Relaxed crystal structures

Na3AgTe2 (Ibam), relaxed in r2SCAN+rVV10:
{"group": "Ibam", "cell": {"a": 7.154, "b": 13.758, "c": 7.664}, "sites": [["Ag", "4c", 0, 0, 0], ["Na", "4b", 0.5, 0, 0.25], ["Na", "8g", 0, 0.2303, 0.25], ["Te", "8j", 0.2716, 0.1311, 0]]}

Na3AgTe2 (Ibam), relaxed in r2SCAN+rVV10:
{"group": "Ibam", "cell": {"a": 7.047, "b": 14.067, "c": 7.068}, "sites": [["Ag", "4a", 0, 0, 0.25], ["Na", "4b", 0.5, 0, 0.25], ["Na", "8g", 0, 0.2496, 0.25], ["Te", "8j", 0.2362, 0.1188, 0]]}

KAgTe (P63/mmc), relaxed in r2SCAN+rVV10:
{"group": "P6_3/mmc", "cell": {"a": 4.778, "c": 9.314}, "sites": [["K", "2a", 0, 0, 0], ["Ag", "2c", "1/3", "2/3", 0.25], ["Te", "2d", "1/3", "2/3", 0.75]]}

K2LiAgTeSe (P4/nmm), relaxed in r2SCAN:
{"group": "P4/nmm", "origin": 2, "cell": {"a": 4.657, "c": 15.243}, "sites": [["Li", "2a", 0.75, 0.25, 0], ["Ag", "2b", 0.75, 0.25, 0.5], ["Se", "2c", 0.25, 0.25, 0.0879], ["K", "2c", 0.25, 0.25, 0.3159], ["Te", "2c", 0.25, 0.25, 0.6155], ["K", "2c", 0.25, 0.25, 0.8485]]}

AgSn2SbTe2Se2 (Cmmm), relaxed in r2SCAN+rVV10:
{"group": "Cmmm", "cell": {"a": 12.387, "b": 8.387, "c": 4.243}, "sites": [["Ag", "2a", 0, 0, 0], ["Sb", "2b", 0.5, 0, 0], ["Sn", "4f", 0.25, 0.25, 0.5], ["Se", "4g", 0.2633, 0, 0], ["Te", "4j", 0, 0.2326, 0.5]]}

AgScTe2 (R-3m), relaxed in r2SCAN:
{"group": "R-3m", "cell": {"a": 4.21, "c": 21.026}, "sites": [["Ag", "3b", 0, 0, 0.5], ["Sc", "3a", 0, 0, 0], ["Te", "6c", 0, 0, 0.2534]]}

Y2AgInTe4 (R3m), relaxed in r2SCAN+rVV10:
{"group": "R3m", "cell": {"a": 4.416, "c": 46.017}, "sites": [["Te", "3a", 0, 0, 0], ["Y", "3a", 0, 0, 0.7026], ["Te", "3a", 0, 0, 0.4087], ["In", "3a", 0, 0, 0.1212], ["Te", "3a", 0, 0, 0.839], ["Y", "3a", 0, 0, 0.5429], ["Te", "3a", 0, 0, 0.2485], ["Ag", "3a", 0, 0, 0.9411]]}

AgIn2AlTe4 (P3m1), relaxed in r2SCAN:
{"group": "P3m1", "cell": {"a": 4.361, "c": 16.477}, "sites": [["Te", "1a", 0, 0, 0], ["In", "1b", "1/3", "2/3", 0.083], ["In", "1b", "1/3", "2/3", 0.2526], ["Te", "1a", 0, 0, 0.3349], ["Te", "1b", "1/3", "2/3", 0.5432], ["Ag", "1c", "2/3", "1/3", 0.6085], ["Al", "1b", "1/3", "2/3", 0.7012], ["Te", "1c", "2/3", "1/3", 0.7815]]}

AgSbTe2 (Fd-3m), relaxed in r2SCAN:
{"group": "Fd-3m", "origin": 2, "cell": {"a": 12.2}, "sites": [["Ag", "16c", 0, 0, 0], ["Sb", "16d", 0.5, 0.5, 0.5], ["Te", "32e", 0.2465, 0.2465, 0.2465]]}

Tl2Ag2TeS (P21/m), relaxed in r2SCAN:
{"group": "P2_1/m", "cell": {"a": 8.642, "b": 4.678, "c": 7.592, "beta": 88.63}, "sites": [["Tl", "2e", 0.9958, 0.25, 0.6919], ["Tl", "2e", 0.4751, 0.25, 0.8303], ["Ag", "2e", 0.1576, 0.25, 0.0662], ["Ag", "2e", 0.6945, 0.25, 0.3973], ["Te", "2e", 0.3178, 0.25, 0.3882], ["S", "2e", 0.8255, 0.25, 0.0951]]}

Tl2Ag2TeS (P21/m), relaxed in r2SCAN+rVV10:
{"group": "P2_1/m", "cell": {"a": 8.461, "b": 4.659, "c": 7.553, "beta": 89.08}, "sites": [["Tl", "2e", 0.9954, 0.25, 0.6887], ["Tl", "2e", 0.4771, 0.25, 0.8353], ["Ag", "2e", 0.1548, 0.25, 0.067], ["Ag", "2e", 0.6897, 0.25, 0.3949], ["Te", "2e", 0.3185, 0.25, 0.3888], ["S", "2e", 0.8229, 0.25, 0.0934]]}
